Relaxed surfaces of HfGeI6 (R3)

Miller indices refer to the conventional cell with roughly a = 7.2 Å, c = 21.3 Å. A slab's termination, or an adsorbate's site, needn't be the most stable one. Unless it was free, the lattice is the bulk crystal's, which may come from another functional.

A (0001) slab (2 Ge, 2 Hf and 12 I atoms), relaxed in r2SCAN with the first 6 atoms held:
16
Lattice="7.3808 0 0 -3.6904 6.392 0 0 0 25.3046" pbc="T T F"
I 2.32 0.08 10.815
I 6.152 1.969 10.815
I 2.6 4.343 10.815
I 1.112 2.225 14.49
I -2.32 4.316 14.49
I 1.208 6.243 14.49
I 5.061 0.055 7.5
I 1.208 1.981 7.5
I 4.803 4.355 7.5
Hf 0 0 9.152
Ge 3.69 2.131 9.156
Ge 0 0 16.146
Hf 0 4.261 16.142
I -1.091 2.212 17.805
I 2.32 4.341 17.805
I -1.229 6.23 17.805

A (2-1-19) slab (6 Ge, 6 Hf and 36 I atoms), relaxed in r2SCAN with the first 30 atoms held:
48
Lattice="12.7839 0 0 -2.1307 13.0931 0 0 0 28.9546" pbc="T T F"
I 0.08 2.853 11.365
I 8.361 2.973 11.44
Hf 0 0.004 11.533
Ge 8.523 0.006 11.529
I 4.343 3.09 11.514
I 6.243 10.116 11.604
I 10.708 10.254 11.691
I 6.472 5.974 13.335
I 1.969 6.093 13.41
I 10.747 0.063 13.523
Ge 2.131 3.127 13.499
Hf 6.392 3.124 13.503
I 10.735 6.211 13.484
I 1.981 0.143 13.574
I 6.447 0.281 13.661
I 0.08 9.094 15.305
I 8.361 9.214 15.381
I 4.355 3.183 15.493
I 8.373 3.264 15.544
Hf 0 6.245 15.473
Ge 8.523 6.247 15.469
I 4.343 9.331 15.455
I 0.055 3.402 15.631
I 6.472 12.215 17.275
Ge 2.131 9.368 17.439
Hf 6.392 9.365 17.443
I 1.969 12.334 17.351
I 10.747 6.304 17.463
I 1.981 6.384 17.514
I 6.447 6.522 17.601
I 6.335 9.865 7.429
I 2.263 10.101 7.527
Hf 4.478 9.902 9.389
I 4.381 12.833 9.429
I -0.075 12.936 9.456
I 8.648 13.073 9.533
Ge 0.266 10.192 9.64
I 4.23 7.199 9.695
I 2.204 10.159 11.5
I 10.719 12.333 17.473
I 2.145 2.169 19.294
Ge 8.783 12.271 19.332
I 4.396 9.41 19.442
I 8.46 9.522 19.502
I 0.102 9.629 19.533
Hf 0.22 12.555 19.587
I -1.991 12.373 21.447
I 2.092 12.564 21.533

A (11-26) slab (5 Ge, 5 Hf and 30 I atoms), relaxed in r2SCAN with the first 24 atoms held:
40
Lattice="11.0223 0 0 -4.9423 11.7899 0 0 0 30.7473" pbc="T T F"
I 5.781 11.562 12.397
I 7.27 7.83 12.463
I 8.887 3.666 12.575
Ge 0.636 2.577 12.835
Hf -2.662 10.435 12.832
I 1.812 5.293 13.097
I -0.023 9.407 13.194
I 3.273 1.283 13.29
I 5.781 4.632 14.935
I 7.27 0.899 15.001
I 3.945 8.525 15.113
Hf 8.36 3.505 15.37
Ge 6.716 7.436 15.373
I -3.13 10.153 15.635
I -0.023 2.476 15.732
I -1.67 6.142 15.827
I 2.328 5.758 17.538
I 0.838 9.491 17.473
I 3.945 1.594 17.65
Ge 6.716 0.505 17.911
Hf 3.418 8.364 17.907
I 7.892 3.222 18.172
I 6.057 7.335 18.269
I 4.41 11.001 18.365
I 2.735 5.851 7.563
I 1.142 3.013 9.926
I -0.306 6.77 10.019
I -2.128 10.56 10.055
Hf 2.519 5.482 10.253
Ge 0.599 9.245 10.484
I 4.995 4.48 10.667
I 3.296 8.203 10.882
I 0.833 2.534 19.889
I -2.62 10.506 20.034
Ge 1.981 5.204 20.25
Hf 3.324 1.188 20.479
I 4.372 4.112 20.747
I 2.966 8.057 20.688
I 6.062 0.453 20.803
I 2.93 1.251 23.175

A (2-1-13) slab (4 Ge, 4 Hf and 24 I atoms), relaxed in r2SCAN with the first 10 atoms held:
32
Lattice="8.1863 0 0 3.3273 12.3433 0 0 0 28.4931" pbc="T T F"
Ge 1.119 4.112 12.625
Hf 3.334 12.342 12.627
I 5.779 11.6 13.902
I 3.687 3.587 14.027
I 4.795 7.45 14.149
I 7.814 2.21 14.382
I 10.138 10.662 14.466
I 9.049 6.33 14.61
Hf 3.334 5.722 15.89
Ge 4.447 9.835 15.888
I 8.654 4.305 7.471
I 9.862 8.201 7.644
I 5.878 7.242 8.055
Hf 8.213 6.361 9.162
Ge 9.465 10.382 9.501
I 2.471 5.815 10.684
I 3.728 10.108 10.757
I 1.477 1.684 10.886
I 8.001 8.789 11.102
I 6.83 4.934 11.199
I 5.758 0.531 11.312
I 5.704 4.932 17.205
I 6.994 9.311 17.306
I 4.613 0.886 17.44
I 2.921 7.904 17.639
I 1.867 3.971 17.737
I 4.139 11.998 17.815
Ge 4.116 2.99 19.027
Hf 6.508 11.231 19.358
I 8.953 10.813 20.484
I 2.645 1.303 20.872
I 5.073 9.664 21.021
